Relaxed structures from a DFT study of these cases:
- solid Ti(C5H5)2Cl2; molecular crystal, 4 formula units per primitive cell, hypothetical packing copied from the Zr analogue
- gaseous Ti(C5H5)2Cl2; 4 formula units per primitive cell, hypothetical packing copied from the Zr analogue

They can include metastable forms, forms that only their symmetry keeps from distorting, and reference structures, such as a clean host or a free molecule. Many lattices were held, and may come from another functional.

The crystal (Ti(C5H5)2Cl2), relaxed in rev-vdW-DF2 with the lattice free:
{"group": "P-1", "cell": {"a": 7.784, "b": 11.546, "c": 11.98, "alpha": 70.85, "beta": 77.24, "gamma": 88.55}, "sites": [["C", "2i", 0.1176, 0.9278, 0.7818], ["C", "2i", 0.1199, 0.6263, 0.3256], ["C", "2i", 0.125, 0.3327, 0.2591], ["C", "2i", 0.143, 0.8761, 0.9022], ["C", "2i", 0.1548, 0.8384, 0.724], ["C", "2i", 0.1714, 0.738, 0.2278], ["C", "2i", 0.1957, 0.755, 0.918], ["C", "2i", 0.1988, 0.7293, 0.8095], ["C", "2i", 0.2139, 0.2207, 0.2866], ["C", "2i", 0.2156, 0.4109, 0.1442], ["C", "2i", 0.2693, 0.5542, 0.3327], ["C", "2i", 0.3528, 0.7357, 0.1763], ["C", "2i", 0.3637, 0.2332, 0.1903], ["C", "2i", 0.3637, 0.3494, 0.1014], ["C", "2i", 0.3676, 0.1947, 0.7243], ["C", "2i", 0.3687, 0.2533, 0.6004], ["C", "2i", 0.4146, 0.6216, 0.2427], ["C", "2i", 0.4682, 0.183, 0.533], ["C", "2i", 0.4703, 0.918, 0.3845], ["C", "2i", 0.4727, 0.0906, 0.7337], ["Cl", "2i", 0.0884, 0.8461, 0.4298], ["Cl", "2i", 0.1333, 0.3771, 0.9157], ["Cl", "2i", 0.2556, 0.0806, 0.0557], ["Cl", "2i", 0.2943, 0.5823, 0.5692], ["H", "2i", 0.0072, 0.3537, 0.316], ["H", "2i", 0.0106, 0.3991, 0.6151], ["H", "2i", 0.0736, 0.019, 0.741], ["H", "2i", 0.0876, 0.8139, 0.1997], ["H", "2i", 0.1231, 0.9219, 0.97], ["H", "2i", 0.1469, 0.8496, 0.6314], ["H", "2i", 0.1733, 0.5003, 0.0961], ["H", "2i", 0.1737, 0.1408, 0.3678], ["H", "2i", 0.2228, 0.6914, 0.001], ["H", "2i", 0.2315, 0.6428, 0.7938], ["H", "2i", 0.2744, 0.4638, 0.3979], ["H", "2i", 0.3005, 0.2246, 0.7992], ["H", "2i", 0.309, 0.3396, 0.5637], ["H", "2i", 0.3868, 0.9871, 0.4082], ["H", "2i", 0.4325, 0.808, 0.1004], ["H", "2i", 0.4517, 0.4091, 0.7741], ["H", "2i", 0.4559, 0.3838, 0.0137], ["H", "2i", 0.4583, 0.1638, 0.1836], ["H", "2i", 0.4973, 0.2062, 0.4348], ["H", "2i", 0.4976, 0.9713, 0.183], ["Ti", "2i", 0.0986, 0.2374, 0.1151], ["Ti", "2i", 0.3351, 0.7354, 0.3764]]}

A free molecule (10 C, 2 Cl, 10 H and 1 Ti atoms), relaxed in rev-vdW-DF2:
23
pbc="F F F"
H -0.209 -1.28 2.691
H -1.978 0.398 1.55
H 0.384 -3.207 0.905
H -2.437 -0.475 -0.976
H -1.017 -2.728 -1.337
H -1.631 1.852 -0.619
H 0.065 1.37 -2.653
H -0.16 2.094 1.646
H 2.571 1.365 -1.667
H 2.43 1.847 0.972
Cl 1.234 -1.318 -2.099
Cl 2.336 -0.907 1.179
C -0.637 -1.379 1.697
C -1.546 -0.486 1.089
C -0.332 -2.404 0.758
C -1.789 -0.944 -0.24
C -1.061 -2.147 -0.422
C -0.548 1.792 -0.549
C 0.341 1.563 -1.621
C 0.224 1.92 0.643
C 1.667 1.571 -1.102
C 1.591 1.816 0.285
Ti 0.504 -0.314 -0.13
